Relaxed structures from a DFT study of the etch step (*N)Si(OH)3 + HCOOH(g) → *NH + Si(OCHO)(OH)3(g) (HCOOH breaking the last Si-N back bond; once the site has reacted with 2 H2O) on β-Si3N4(0001) with 6.0 NH2 and 6.0 NH per nm²

They can include metastable forms and reference structures, such as a clean host or a free molecule. Learned potentials proposed many of the starting structures, and made any amorphous part.

A slab (H48N68O3Si45), relaxed in r2SCAN+rVV10 with the first 60 atoms held:
164
Lattice="13.1581 0 0 -6.5791 11.3953 0 0 0 27.5" pbc="T T F"
H 10.91 0.98 6
H 6.86 1.36 6
H 1.97 1.46 6
H 4.33 4.77 6
H 0.28 5.16 6
H 8.55 5.26 6
H -2.25 8.57 6
H 6.86 8.96 6
H 1.97 9.06 6
H 4.55 1.87 6.36
H -0.66 2.73 6.36
H 9.27 3 6.36
H -2.03 5.66 6.36
H 5.92 6.52 6.36
H 2.69 6.8 6.36
H 4.55 9.46 6.36
H -0.66 10.32 6.36
H -3.89 10.6 6.36
N 8.77 0 7.2
Si 10.49 0.21 7.2
Si 7.73 1.38 7.2
Si 1.52 2.21 7.2
N -0.2 2.39 7.2
N 4.61 2.43 7.2
N 8.75 2.78 7.2
N 2.19 3.8 7.2
Si 3.91 4.01 7.2
Si 1.15 5.18 7.2
Si 8.1 6.01 7.2
N -1.97 6.22 7.2
N 6.38 6.19 7.2
N 2.17 6.58 7.2
N 8.768 7.6 7.2
Si -2.67 7.81 7.2
Si 7.73 8.98 7.2
Si 1.52 9.8 7.2
N -0.2 9.99 7.2
N 4.61 10.02 7.2
N -4.41 10.38 7.2
N 4.39 0 8.65
N 10.98 1.02 8.65
N 1.97 1.37 8.65
N 6.78 1.41 8.65
Si 5.06 1.59 8.65
Si -1.15 2.42 8.65
Si 9.25 3.59 8.65
N -2.19 3.8 8.65
N 4.41 4.82 8.65
N 0.2 5.2 8.65
N 8.55 5.17 8.65
Si -1.52 5.39 8.65
Si 5.43 6.22 8.65
Si 2.67 7.38 8.65
N 4.39 7.6 8.65
N -2.17 8.62 8.65
N 1.97 8.97 8.65
N 6.78 9 8.65
Si 5.06 9.19 8.65
Si -1.15 10.02 8.65
Si -3.91 11.18 8.65
N 8.764 0.002 10.128
Si 10.482 0.2 10.098
Si 7.735 1.397 10.104
Si 1.503 2.214 10.093
N -0.222 2.4 10.088
N 4.631 2.42 10.095
N 8.758 2.8 10.099
Si 3.921 4 10.119
Si 1.157 5.187 10.125
Si 8.086 6.005 10.101
N -1.934 6.217 10.105
N 6.36 6.184 10.093
N 2.176 6.591 10.097
N -4.381 7.592 10.131
Si -2.657 7.798 10.105
Si 7.742 8.982 10.102
Si 1.508 9.805 10.101
N -0.214 9.985 10.094
N 4.618 10.016 10.092
N -4.379 10.368 10.093
N 2.197 3.801 10.176
N 10.968 1.006 11.547
N 2.003 1.333 11.455
Si -1.183 2.409 11.532
Si 2.682 7.406 11.548
Si -3.88 11.18 11.544
N 6.795 1.432 11.561
Si 5.074 1.59 11.557
Si 9.245 3.611 11.56
N -2.191 3.807 11.65
N 4.404 4.803 11.586
N 0.243 5.202 11.615
N 8.541 5.188 11.557
Si -1.487 5.384 11.569
Si 5.417 6.216 11.553
N 4.398 7.612 11.633
N -2.162 8.607 11.559
N 1.959 8.974 11.556
N 6.809 9.05 11.562
Si 5.086 9.199 11.554
Si -1.142 10.002 11.561
N -2.168 11.386 11.66
H 2.21 1.967 12.22
N -0.19 2.409 12.905
N 4.512 2.446 12.924
N 8.752 2.736 12.943
N -2.046 6.249 12.937
N 6.454 6.288 12.898
N 2.243 6.501 12.924
N -0.14 10.007 12.944
N 4.579 10.069 12.935
Si 10.476 0.237 13.024
Si 7.721 1.372 13.023
Si 8.133 6.051 13.004
Si -2.671 7.841 13.024
Si 7.726 9.003 13.035
Si 1.554 9.809 13.021
N -4.413 10.399 12.989
H 0.327 1.556 13.064
Si 3.962 4.06 13.103
Si 1.178 5.172 13.097
N 8.771 0.009 13.181
N -4.374 7.644 13.182
H 4.141 1.801 13.617
H 9.504 2.701 13.63
N 2.266 3.895 13.589
H -2.508 5.622 13.599
H 3.02 6.467 13.584
H 6.092 6.93 13.6
H 4.186 9.437 13.632
H -3.629 10.28 13.636
H -0.482 10.692 13.619
H -0.66 2.7 13.747
H 1.95 0.622 14.124
H -0.638 6.009 14.292
N 6.715 1.3 14.423
N 4.592 4.961 14.421
H 5.584 5.14 14.44
N 8.674 5.212 14.415
N -2.22 8.738 14.425
N 6.727 8.915 14.441
N 2.133 8.974 14.416
N 10.873 1.102 14.471
H 8.361 4.259 14.536
N 0.142 5.387 14.492
H 1.861 8.009 14.535
H 6.048 2.042 14.58
H -1.245 8.954 14.567
H 6.073 9.668 14.594
O 2.348 1.283 14.717
H 11.818 1.234 14.801
Si 1.948 2.849 14.937
H 10.276 0.855 15.248
H 7.191 1.049 15.278
H 0.046 3.814 15.313
H 4.241 4.648 15.317
H 8.607 5.735 15.276
H 0.679 5.771 15.264
H -2.674 8.457 15.282
H 7.235 8.702 15.289
H 2.084 9.488 15.283
O 0.443 2.939 15.561
O 3.014 3.312 16.119
H 2.953 2.783 16.917

A slab (CH50N68O5Si45), relaxed in r2SCAN+rVV10 with the first 60 atoms held:
169
Lattice="13.1581 0 0 -6.5791 11.3953 0 0 0 27.5" pbc="T T F"
H 10.91 0.98 6
H 6.86 1.36 6
H 1.97 1.46 6
H 4.33 4.77 6
H 0.28 5.16 6
H 8.55 5.26 6
H -2.25 8.57 6
H 6.86 8.96 6
H 1.97 9.06 6
H 4.55 1.87 6.36
H -0.66 2.73 6.36
H 9.27 3 6.36
H -2.03 5.66 6.36
H 5.92 6.52 6.36
H 2.69 6.8 6.36
H 4.55 9.46 6.36
H -0.66 10.32 6.36
H -3.89 10.6 6.36
N 8.77 0 7.2
Si 10.49 0.21 7.2
Si 7.73 1.38 7.2
Si 1.52 2.21 7.2
N -0.2 2.39 7.2
N 4.61 2.43 7.2
N 8.75 2.78 7.2
N 2.19 3.8 7.2
Si 3.91 4.01 7.2
Si 1.15 5.18 7.2
Si 8.1 6.01 7.2
N -1.97 6.22 7.2
N 6.38 6.19 7.2
N 2.17 6.58 7.2
N 8.768 7.6 7.2
Si -2.67 7.81 7.2
Si 7.73 8.98 7.2
Si 1.52 9.8 7.2
N -0.2 9.99 7.2
N 4.61 10.02 7.2
N -4.41 10.38 7.2
N 4.39 0 8.65
N 10.98 1.02 8.65
N 1.97 1.37 8.65
N 6.78 1.41 8.65
Si 5.06 1.59 8.65
Si -1.15 2.42 8.65
Si 9.25 3.59 8.65
N -2.19 3.8 8.65
N 4.41 4.82 8.65
N 0.2 5.2 8.65
N 8.55 5.17 8.65
Si -1.52 5.39 8.65
Si 5.43 6.22 8.65
Si 2.67 7.38 8.65
N 4.39 7.6 8.65
N -2.17 8.62 8.65
N 1.97 8.97 8.65
N 6.78 9 8.65
Si 5.06 9.19 8.65
Si -1.15 10.02 8.65
Si -3.91 11.18 8.65
N 8.767 0.005 10.124
Si 10.485 0.201 10.099
Si 7.737 1.397 10.103
Si 1.501 2.212 10.094
N -0.222 2.4 10.091
N 4.632 2.421 10.094
N 8.757 2.801 10.099
Si 3.919 3.999 10.115
Si 1.156 5.184 10.123
Si 8.084 6.004 10.103
N -1.937 6.216 10.103
N 6.358 6.186 10.097
N 2.177 6.589 10.098
N -4.382 7.59 10.131
Si -2.659 7.797 10.105
Si 7.742 8.981 10.102
Si 1.509 9.809 10.101
N -0.214 9.984 10.095
N 4.619 10.016 10.092
N -4.381 10.367 10.093
N 2.197 3.799 10.173
N 10.973 1.007 11.549
N 2.002 1.332 11.456
Si -1.181 2.412 11.539
Si 2.677 7.413 11.546
Si -3.881 11.178 11.545
N 6.797 1.426 11.558
Si 5.079 1.582 11.55
Si 9.242 3.61 11.561
N -2.195 3.807 11.65
N 4.4 4.807 11.583
N 0.239 5.192 11.607
N 8.531 5.185 11.56
Si -1.489 5.383 11.567
Si 5.414 6.219 11.556
N 4.394 7.614 11.64
N -2.167 8.604 11.558
N 1.967 8.984 11.553
N 6.807 9.043 11.561
Si 5.085 9.201 11.554
Si -1.142 9.996 11.562
N -2.167 11.382 11.66
H 2.197 1.963 12.227
N -0.196 2.427 12.922
N 4.528 2.443 12.919
N 8.746 2.735 12.944
N -2.052 6.246 12.932
N 6.438 6.274 12.918
N 2.204 6.518 12.913
N -0.14 9.992 12.945
N 4.585 10.072 12.937
Si 10.476 0.239 13.024
Si 7.72 1.366 13.024
Si 8.125 6.046 13.01
Si -2.677 7.837 13.024
Si 7.723 9.001 13.034
Si 1.555 9.804 13.026
N -4.416 10.394 12.987
H 0.328 1.583 13.099
Si 3.95 4.039 13.078
Si 1.166 5.169 13.096
N 8.773 0.007 13.173
N -4.381 7.638 13.18
H 4.153 1.795 13.609
H 9.498 2.7 13.631
N 2.273 3.902 13.572
H -2.511 5.618 13.595
H 6.103 6.948 13.605
H 4.192 9.438 13.631
H -3.638 10.287 13.642
H -0.488 10.663 13.629
H 2.818 6.686 13.699
H -0.66 2.742 13.759
H 1.941 0.643 14.107
H -0.653 5.977 14.289
N 6.717 1.284 14.423
H 5.681 4.896 14.407
N 8.669 5.208 14.418
N -2.229 8.731 14.426
N 6.723 8.908 14.441
N 2.142 9.009 14.436
N 10.87 1.104 14.471
H 8.378 4.25 14.545
N 4.692 4.701 14.514
N 0.141 5.375 14.492
H 6.044 2.014 14.602
H -1.254 8.937 14.581
H 6.077 9.67 14.591
O 2.376 1.294 14.683
H 1.827 8.099 14.734
H 11.814 1.232 14.804
H 4.248 5.531 14.898
Si 2.007 2.857 14.956
H 10.266 0.875 15.248
H 0.701 5.805 15.226
H 2.273 9.608 15.239
H 7.171 0.987 15.274
H 0.126 3.856 15.341
H 8.624 5.73 15.282
H -2.695 8.461 15.28
H 7.244 8.716 15.286
O 0.536 2.993 15.625
H 3.911 3.715 15.671
O 3.129 3.264 16.107
O 2.485 6.413 16.204
H 2.756 4.264 17.207
C 2.453 6.151 17.397
O 2.597 4.974 17.933
H 2.289 6.927 18.16

A slab (CH50N68O5Si45), relaxed in r2SCAN+rVV10 with the first 60 atoms held:
169
Lattice="13.1581 0 0 -6.5791 11.3953 0 0 0 27.5" pbc="T T F"
H 10.91 0.98 6
H 6.86 1.36 6
H 1.97 1.46 6
H 4.33 4.77 6
H 0.28 5.16 6
H 8.55 5.26 6
H -2.25 8.57 6
H 6.86 8.96 6
H 1.97 9.06 6
H 4.55 1.87 6.36
H -0.66 2.73 6.36
H 9.27 3 6.36
H -2.03 5.66 6.36
H 5.92 6.52 6.36
H 2.69 6.8 6.36
H 4.55 9.46 6.36
H -0.66 10.32 6.36
H -3.89 10.6 6.36
N 8.77 0 7.2
Si 10.49 0.21 7.2
Si 7.73 1.38 7.2
Si 1.52 2.21 7.2
N -0.2 2.39 7.2
N 4.61 2.43 7.2
N 8.75 2.78 7.2
N 2.19 3.8 7.2
Si 3.91 4.01 7.2
Si 1.15 5.18 7.2
Si 8.1 6.01 7.2
N -1.97 6.22 7.2
N 6.38 6.19 7.2
N 2.17 6.58 7.2
N 8.768 7.6 7.2
Si -2.67 7.81 7.2
Si 7.73 8.98 7.2
Si 1.52 9.8 7.2
N -0.2 9.99 7.2
N 4.61 10.02 7.2
N -4.41 10.38 7.2
N 4.39 0 8.65
N 10.98 1.02 8.65
N 1.97 1.37 8.65
N 6.78 1.41 8.65
Si 5.06 1.59 8.65
Si -1.15 2.42 8.65
Si 9.25 3.59 8.65
N -2.19 3.8 8.65
N 4.41 4.82 8.65
N 0.2 5.2 8.65
N 8.55 5.17 8.65
Si -1.52 5.39 8.65
Si 5.43 6.22 8.65
Si 2.67 7.38 8.65
N 4.39 7.6 8.65
N -2.17 8.62 8.65
N 1.97 8.97 8.65
N 6.78 9 8.65
Si 5.06 9.19 8.65
Si -1.15 10.02 8.65
Si -3.91 11.18 8.65
N 8.764 0.004 10.128
Si 10.482 0.2 10.099
Si 7.735 1.397 10.104
Si 1.502 2.213 10.093
N -0.222 2.4 10.09
N 4.63 2.42 10.094
N 8.758 2.8 10.099
Si 3.921 4.001 10.12
Si 1.157 5.187 10.126
Si 8.085 6.004 10.101
N -1.935 6.217 10.104
N 6.36 6.184 10.093
N 2.177 6.591 10.098
N -4.382 7.591 10.132
Si -2.658 7.797 10.105
Si 7.742 8.981 10.102
Si 1.509 9.806 10.103
N -0.214 9.985 10.094
N 4.618 10.017 10.092
N -4.379 10.366 10.092
N 2.197 3.8 10.178
N 10.969 1.006 11.549
N 1.999 1.328 11.453
Si -1.181 2.409 11.535
Si -3.879 11.178 11.541
N 6.793 1.433 11.56
Si 5.072 1.587 11.553
Si 9.246 3.611 11.56
N 4.405 4.803 11.588
N 0.242 5.2 11.614
N 8.539 5.187 11.558
Si -1.487 5.383 11.568
Si 5.415 6.22 11.553
Si 2.681 7.408 11.551
N 4.397 7.614 11.632
N -2.164 8.607 11.557
N 1.96 8.977 11.557
N 6.809 9.053 11.562
Si 5.085 9.201 11.554
Si -1.14 9.999 11.561
N -2.191 3.806 11.651
N -2.167 11.383 11.659
H 2.203 1.961 12.219
N -0.19 2.4 12.915
N 4.495 2.441 12.916
N 8.751 2.735 12.943
N -2.057 6.247 12.929
N 6.455 6.295 12.895
N 2.237 6.507 12.924
N -0.141 10.001 12.944
N 4.579 10.069 12.936
Si 10.472 0.236 13.023
Si 7.72 1.369 13.02
Si 8.133 6.055 13.003
Si -2.672 7.841 13.022
Si 7.724 9.006 13.036
Si 1.554 9.802 13.029
N -4.411 10.402 12.992
H 0.291 1.526 13.078
Si 3.961 4.06 13.102
Si 1.169 5.186 13.105
N 8.768 0.008 13.178
N -4.375 7.648 13.182
H 4.131 1.791 13.607
H 9.503 2.698 13.629
N 2.267 3.907 13.601
H -2.516 5.621 13.593
H 2.973 6.519 13.628
H 6.093 6.938 13.598
H 4.177 9.436 13.628
H -3.62 10.267 13.629
H -0.49 10.672 13.628
H -0.67 2.697 13.75
H 1.94 0.586 14.081
H -0.666 5.987 14.276
N 6.707 1.31 14.419
N 4.637 4.931 14.418
H 5.628 5.118 14.392
N 8.669 5.213 14.414
N -2.218 8.735 14.426
N 6.726 8.92 14.441
N 2.142 8.996 14.43
N 10.867 1.1 14.473
H 8.364 4.257 14.531
N 0.127 5.387 14.485
H 6.057 2.071 14.559
H -1.237 8.923 14.572
H 6.065 9.668 14.589
O 2.29 1.26 14.697
H 1.87 8.05 14.652
H 11.81 1.227 14.81
Si 1.922 2.833 14.908
H 10.263 0.86 15.246
H 0.665 5.797 15.246
H 7.184 1.076 15.278
H 0.07 3.887 15.28
H 4.345 4.584 15.319
H 8.605 5.732 15.278
H -2.666 8.431 15.279
H 7.235 8.715 15.291
H 2.165 9.559 15.268
O 0.458 3.01 15.578
O 3.054 3.155 16.12
O 2.112 6.518 16.455
H 3.312 2.35 16.577
H 3.147 4.475 17.123
C 2.905 6.36 17.355
O 3.446 5.218 17.724
H 3.273 7.185 17.982

A slab (CH50N68O5Si45), relaxed in r2SCAN+rVV10 with the first 60 atoms held:
169
Lattice="13.1581 0 0 -6.5791 11.3953 0 0 0 27.5" pbc="T T F"
H 10.91 0.98 6
H 6.86 1.36 6
H 1.97 1.46 6
H 4.33 4.77 6
H 0.28 5.16 6
H 8.55 5.26 6
H -2.25 8.57 6
H 6.86 8.96 6
H 1.97 9.06 6
H 4.55 1.87 6.36
H -0.66 2.73 6.36
H 9.27 3 6.36
H -2.03 5.66 6.36
H 5.92 6.52 6.36
H 2.69 6.8 6.36
H 4.55 9.46 6.36
H -0.66 10.32 6.36
H -3.89 10.6 6.36
N 8.77 0 7.2
Si 10.49 0.21 7.2
Si 7.73 1.38 7.2
Si 1.52 2.21 7.2
N -0.2 2.39 7.2
N 4.61 2.43 7.2
N 8.75 2.78 7.2
N 2.19 3.8 7.2
Si 3.91 4.01 7.2
Si 1.15 5.18 7.2
Si 8.1 6.01 7.2
N -1.97 6.22 7.2
N 6.38 6.19 7.2
N 2.17 6.58 7.2
N 8.768 7.6 7.2
Si -2.67 7.81 7.2
Si 7.73 8.98 7.2
Si 1.52 9.8 7.2
N -0.2 9.99 7.2
N 4.61 10.02 7.2
N -4.41 10.38 7.2
N 4.39 0 8.65
N 10.98 1.02 8.65
N 1.97 1.37 8.65
N 6.78 1.41 8.65
Si 5.06 1.59 8.65
Si -1.15 2.42 8.65
Si 9.25 3.59 8.65
N -2.19 3.8 8.65
N 4.41 4.82 8.65
N 0.2 5.2 8.65
N 8.55 5.17 8.65
Si -1.52 5.39 8.65
Si 5.43 6.22 8.65
Si 2.67 7.38 8.65
N 4.39 7.6 8.65
N -2.17 8.62 8.65
N 1.97 8.97 8.65
N 6.78 9 8.65
Si 5.06 9.19 8.65
Si -1.15 10.02 8.65
Si -3.91 11.18 8.65
N 8.763 0.004 10.128
Si 10.482 0.2 10.098
Si 7.734 1.398 10.104
Si 1.502 2.213 10.093
N -0.222 2.4 10.088
N 4.629 2.42 10.092
N 8.758 2.801 10.099
Si 3.921 4.001 10.12
Si 1.157 5.188 10.127
Si 8.086 6.005 10.101
N -1.935 6.216 10.105
N 6.361 6.184 10.092
N 2.177 6.592 10.098
N -4.382 7.592 10.132
Si -2.658 7.797 10.105
Si 7.742 8.982 10.103
Si 1.508 9.807 10.101
N -0.214 9.983 10.094
N 4.618 10.017 10.092
N -4.379 10.367 10.094
N 2.197 3.801 10.179
N 10.966 1.007 11.548
N 2.001 1.33 11.453
Si 5.069 1.582 11.55
Si -1.181 2.407 11.533
Si 2.686 7.411 11.546
Si -3.883 11.178 11.546
N 6.791 1.433 11.559
Si 9.246 3.612 11.56
N 4.405 4.803 11.589
N 0.244 5.208 11.618
N 8.542 5.189 11.558
Si -1.488 5.384 11.57
Si 5.417 6.219 11.551
N 4.4 7.616 11.629
N -2.162 8.604 11.559
N 1.961 8.978 11.556
N 6.811 9.057 11.564
Si 5.089 9.203 11.555
Si -1.142 9.998 11.56
N -2.189 3.806 11.652
N -2.169 11.379 11.655
H 2.212 1.964 12.217
N -0.183 2.397 12.905
N 4.482 2.43 12.908
N 8.75 2.735 12.942
N -2.056 6.247 12.935
N 6.457 6.301 12.891
N 2.248 6.514 12.925
N -0.142 10.006 12.943
N 4.576 10.071 12.935
Si 10.471 0.239 13.025
Si 7.717 1.373 13.022
Si 8.134 6.057 13.004
Si -2.673 7.841 13.025
Si 7.724 9.01 13.042
Si 1.553 9.808 13.022
N -4.414 10.41 13.001
H 0.317 1.532 13.055
Si 3.967 4.05 13.101
Si 1.176 5.195 13.104
N 8.766 0.01 13.182
N -4.375 7.65 13.182
H 4.128 1.787 13.61
H 9.499 2.704 13.632
N 2.268 3.918 13.604
H -2.522 5.621 13.596
H 3.009 6.496 13.603
H 6.095 6.942 13.595
H 4.195 9.44 13.638
H -3.624 10.276 13.638
H -0.487 10.687 13.619
H -0.659 2.679 13.747
H 1.987 0.654 14.188
H -0.664 6.001 14.271
N 6.702 1.31 14.417
N 4.667 4.899 14.411
H 5.651 5.111 14.357
N 8.668 5.215 14.414
N -2.219 8.738 14.425
N 6.721 8.913 14.441
N 2.124 8.979 14.43
N 10.868 1.103 14.472
H 8.353 4.262 14.529
N 0.138 5.416 14.492
H 6.044 2.064 14.559
H 1.825 8.024 14.567
H -1.243 8.946 14.571
H 6.078 9.67 14.617
H 11.81 1.234 14.81
O 2.363 1.328 14.784
Si 1.915 2.886 14.942
H 10.262 0.87 15.247
H 0.664 5.85 15.246
H 7.175 1.079 15.28
H 0.027 3.865 15.294
H 4.417 4.558 15.328
H 8.583 5.733 15.278
H -2.674 8.454 15.282
H 7.201 8.64 15.287
H 2.025 9.514 15.283
O 0.41 2.979 15.551
O 2.941 3.404 16.167
H 2.708 5.099 16.545
O 2.549 6.08 16.518
H 3.558 7.792 16.758
H 2.966 2.822 16.931
C 3.671 6.706 16.885
O 4.664 6.169 17.295

A slab (CH50N68O5Si45), relaxed in r2SCAN+rVV10 with the first 60 atoms held:
169
Lattice="13.1581 0 0 -6.5791 11.3953 0 0 0 27.5" pbc="T T F"
H 10.91 0.98 6
H 6.86 1.36 6
H 1.97 1.46 6
H 4.33 4.77 6
H 0.28 5.16 6
H 8.55 5.26 6
H -2.25 8.57 6
H 6.86 8.96 6
H 1.97 9.06 6
H 4.55 1.87 6.36
H -0.66 2.73 6.36
H 9.27 3 6.36
H -2.03 5.66 6.36
H 5.92 6.52 6.36
H 2.69 6.8 6.36
H 4.55 9.46 6.36
H -0.66 10.32 6.36
H -3.89 10.6 6.36
N 8.77 0 7.2
Si 10.49 0.21 7.2
Si 7.73 1.38 7.2
Si 1.52 2.21 7.2
N -0.2 2.39 7.2
N 4.61 2.43 7.2
N 8.75 2.78 7.2
N 2.19 3.8 7.2
Si 3.91 4.01 7.2
Si 1.15 5.18 7.2
Si 8.1 6.01 7.2
N -1.97 6.22 7.2
N 6.38 6.19 7.2
N 2.17 6.58 7.2
N 8.768 7.6 7.2
Si -2.67 7.81 7.2
Si 7.73 8.98 7.2
Si 1.52 9.8 7.2
N -0.2 9.99 7.2
N 4.61 10.02 7.2
N -4.41 10.38 7.2
N 4.39 0 8.65
N 10.98 1.02 8.65
N 1.97 1.37 8.65
N 6.78 1.41 8.65
Si 5.06 1.59 8.65
Si -1.15 2.42 8.65
Si 9.25 3.59 8.65
N -2.19 3.8 8.65
N 4.41 4.82 8.65
N 0.2 5.2 8.65
N 8.55 5.17 8.65
Si -1.52 5.39 8.65
Si 5.43 6.22 8.65
Si 2.67 7.38 8.65
N 4.39 7.6 8.65
N -2.17 8.62 8.65
N 1.97 8.97 8.65
N 6.78 9 8.65
Si 5.06 9.19 8.65
Si -1.15 10.02 8.65
Si -3.91 11.18 8.65
N 8.763 0.003 10.128
Si 10.482 0.2 10.098
Si 7.735 1.398 10.104
Si 1.503 2.213 10.093
N -0.222 2.401 10.089
N 4.631 2.421 10.094
N 8.758 2.8 10.099
Si 3.921 4.001 10.119
Si 1.157 5.187 10.126
Si 8.086 6.005 10.102
N -1.935 6.216 10.105
N 6.36 6.184 10.093
N 2.177 6.591 10.097
N -4.381 7.592 10.132
Si -2.658 7.797 10.105
Si 7.742 8.982 10.102
Si 1.508 9.806 10.102
N -0.214 9.984 10.094
N 4.618 10.017 10.092
N -4.379 10.367 10.093
N 2.197 3.801 10.177
N 10.967 1.006 11.548
N 2.001 1.33 11.453
Si -1.182 2.408 11.532
Si 2.683 7.409 11.548
Si -3.88 11.179 11.543
N 6.794 1.432 11.56
Si 5.073 1.586 11.554
Si 9.245 3.611 11.561
N 4.405 4.804 11.588
N 0.243 5.204 11.616
N 8.54 5.188 11.558
Si -1.488 5.384 11.569
Si 5.417 6.219 11.553
N 4.399 7.614 11.631
N -2.163 8.606 11.558
N 1.959 8.976 11.556
N 6.81 9.053 11.563
Si 5.087 9.202 11.554
Si -1.141 9.999 11.561
N -2.191 3.806 11.652
N -2.167 11.383 11.658
H 2.204 1.964 12.22
N -0.188 2.398 12.907
N 4.5 2.439 12.917
N 8.75 2.736 12.944
N -2.052 6.248 12.935
N 6.453 6.292 12.898
N 2.246 6.504 12.924
N -0.141 10.004 12.944
N 4.578 10.07 12.936
Si 10.473 0.237 13.024
Si 7.719 1.371 13.024
Si 8.132 6.054 13.005
Si -2.672 7.841 13.024
Si 7.725 9.008 13.038
Si 1.554 9.807 13.024
N -4.411 10.404 12.994
H 0.308 1.53 13.06
Si 3.961 4.055 13.099
Si 1.176 5.182 13.1
N 8.769 0.009 13.18
N -4.375 7.647 13.181
H 4.136 1.794 13.613
H 9.5 2.703 13.633
N 2.264 3.9 13.59
H -2.516 5.622 13.595
H 3.013 6.485 13.595
H 6.095 6.941 13.598
H 4.185 9.437 13.632
H -3.622 10.275 13.634
H -0.485 10.684 13.621
H -0.671 2.677 13.746
H 1.973 0.624 14.131
H -0.655 6.001 14.275
N 6.708 1.3 14.42
N 4.621 4.929 14.423
H 5.61 5.127 14.394
N 8.673 5.215 14.415
N -2.221 8.738 14.424
N 6.725 8.917 14.44
N 2.134 8.979 14.421
N 10.869 1.101 14.472
H 8.362 4.262 14.539
N 0.135 5.397 14.488
H 6.042 2.042 14.577
H 1.853 8.022 14.57
H -1.246 8.95 14.573
H 6.068 9.668 14.592
O 2.351 1.296 14.728
H 11.812 1.223 14.812
Si 1.924 2.851 14.925
H 10.263 0.865 15.246
H 7.171 1.038 15.279
H 0.033 3.833 15.292
H 4.339 4.563 15.321
H 8.614 5.739 15.276
H 0.648 5.794 15.271
H -2.682 8.464 15.281
H 7.23 8.706 15.291
H 2.119 9.508 15.28
O 0.427 2.958 15.557
O 2.967 3.349 16.137
H 2.477 4.871 16.688
H 2.769 2.99 17.016
O 2.04 5.594 17.222
C 1.772 5.064 18.412
O 2.054 3.942 18.756
H 1.256 5.788 19.058

A slab (H46N68Si44), relaxed in r2SCAN+rVV10 with the first 60 atoms held:
158
Lattice="13.1581 0 0 -6.5791 11.3953 0 0 0 27.5" pbc="T T F"
H 10.91 0.98 6
H 6.86 1.36 6
H 1.97 1.46 6
H 4.33 4.77 6
H 0.28 5.16 6
H 8.55 5.26 6
H -2.25 8.57 6
H 6.86 8.96 6
H 1.97 9.06 6
H 4.55 1.87 6.36
H -0.66 2.73 6.36
H 9.27 3 6.36
H -2.03 5.66 6.36
H 5.92 6.52 6.36
H 2.69 6.8 6.36
H 4.55 9.46 6.36
H -0.66 10.32 6.36
H -3.89 10.6 6.36
N 8.77 0 7.2
Si 10.49 0.21 7.2
Si 7.73 1.38 7.2
Si 1.52 2.21 7.2
N -0.2 2.39 7.2
N 4.61 2.43 7.2
N 8.75 2.78 7.2
N 2.19 3.8 7.2
Si 3.91 4.01 7.2
Si 1.15 5.18 7.2
Si 8.1 6.01 7.2
N -1.97 6.22 7.2
N 6.38 6.19 7.2
N 2.17 6.58 7.2
N 8.768 7.6 7.2
Si -2.67 7.81 7.2
Si 7.73 8.98 7.2
Si 1.52 9.8 7.2
N -0.2 9.99 7.2
N 4.61 10.02 7.2
N -4.41 10.38 7.2
N 4.39 0 8.65
N 10.98 1.02 8.65
N 1.97 1.37 8.65
N 6.78 1.41 8.65
Si 5.06 1.59 8.65
Si -1.15 2.42 8.65
Si 9.25 3.59 8.65
N -2.19 3.8 8.65
N 4.41 4.82 8.65
N 0.2 5.2 8.65
N 8.55 5.17 8.65
Si -1.52 5.39 8.65
Si 5.43 6.22 8.65
Si 2.67 7.38 8.65
N 4.39 7.6 8.65
N -2.17 8.62 8.65
N 1.97 8.97 8.65
N 6.78 9 8.65
Si 5.06 9.19 8.65
Si -1.15 10.02 8.65
Si -3.91 11.18 8.65
N 8.77 0.006 10.126
Si 10.49 0.203 10.103
Si 7.74 1.397 10.101
Si 1.502 2.215 10.091
N -0.223 2.391 10.103
N 4.631 2.419 10.096
N 8.761 2.799 10.1
Si 3.921 4.002 10.116
Si 1.159 5.186 10.113
Si 8.086 6.003 10.104
N -1.952 6.212 10.1
N 6.362 6.19 10.096
N 2.181 6.59 10.098
N 8.774 7.59 10.131
Si -2.663 7.795 10.103
Si 7.737 8.978 10.103
Si 1.51 9.812 10.097
N -0.213 9.983 10.094
N 4.618 10.014 10.096
N -4.391 10.368 10.091
N 2.199 3.802 10.155
N 2.033 1.342 11.451
Si 5.078 1.567 11.541
Si 2.674 7.417 11.545
N 1.961 8.985 11.549
Si -3.886 11.169 11.545
N 10.975 1.004 11.557
N 6.796 1.418 11.556
Si -1.167 2.403 11.575
Si 9.252 3.605 11.563
N 4.422 4.8 11.582
N 0.227 5.215 11.581
N 8.537 5.18 11.561
Si -1.497 5.386 11.565
Si 5.421 6.215 11.558
N 4.392 7.606 11.648
N -2.166 8.596 11.557
N 6.802 9.03 11.562
Si 5.081 9.197 11.56
Si -1.148 9.988 11.557
N -2.185 3.801 11.665
N -2.169 11.372 11.654
H 2.428 1.982 12.132
N 4.509 2.423 12.905
N 8.748 2.731 12.942
N -2.029 6.253 12.941
N 6.438 6.259 12.929
N 2.171 6.563 12.936
N -0.151 9.988 12.945
N 4.563 10.062 12.94
Si 10.465 0.237 13.029
Si 7.721 1.367 13.018
H 0.584 1.74 12.981
N -0.247 2.312 13.002
Si 8.128 6.033 13.014
Si -2.678 7.834 13.025
Si 7.729 8.993 13.031
Si 1.543 9.803 13.018
N -4.416 10.372 12.965
Si 3.976 4.035 13.082
Si 1.146 5.202 13.056
N -4.381 7.624 13.185
N 2.178 11.393 13.176
N 2.28 3.957 13.369
H 9.503 2.667 13.626
H -0.222 3.105 13.631
H -2.478 5.621 13.604
H 2.901 6.594 13.64
H 6.111 6.958 13.596
H 4.18 9.426 13.637
H -0.513 10.644 13.633
H 4.401 1.821 13.71
H -3.687 10.352 13.675
H 1.942 3.091 13.756
N 6.716 1.333 14.434
N 0.113 5.106 14.432
N 8.682 5.196 14.422
N -2.23 8.725 14.439
N 6.72 8.9 14.435
N 2.101 8.982 14.44
N 10.83 1.122 14.463
H 8.389 4.237 14.54
N 4.622 4.705 14.521
H 5.531 5.139 14.525
H -0.649 5.761 14.513
H 11.775 1.452 14.59
H 6.202 2.178 14.648
H 1.714 8.066 14.616
H -1.245 8.886 14.593
H 6.09 9.676 14.582
H 4 5.074 15.22
H 10.411 0.768 15.31
H 7.22 1.028 15.257
H 0.577 4.941 15.313
H 8.604 5.718 15.283
H -2.686 8.407 15.282
H 7.236 8.696 15.28
H 2.062 9.555 15.273
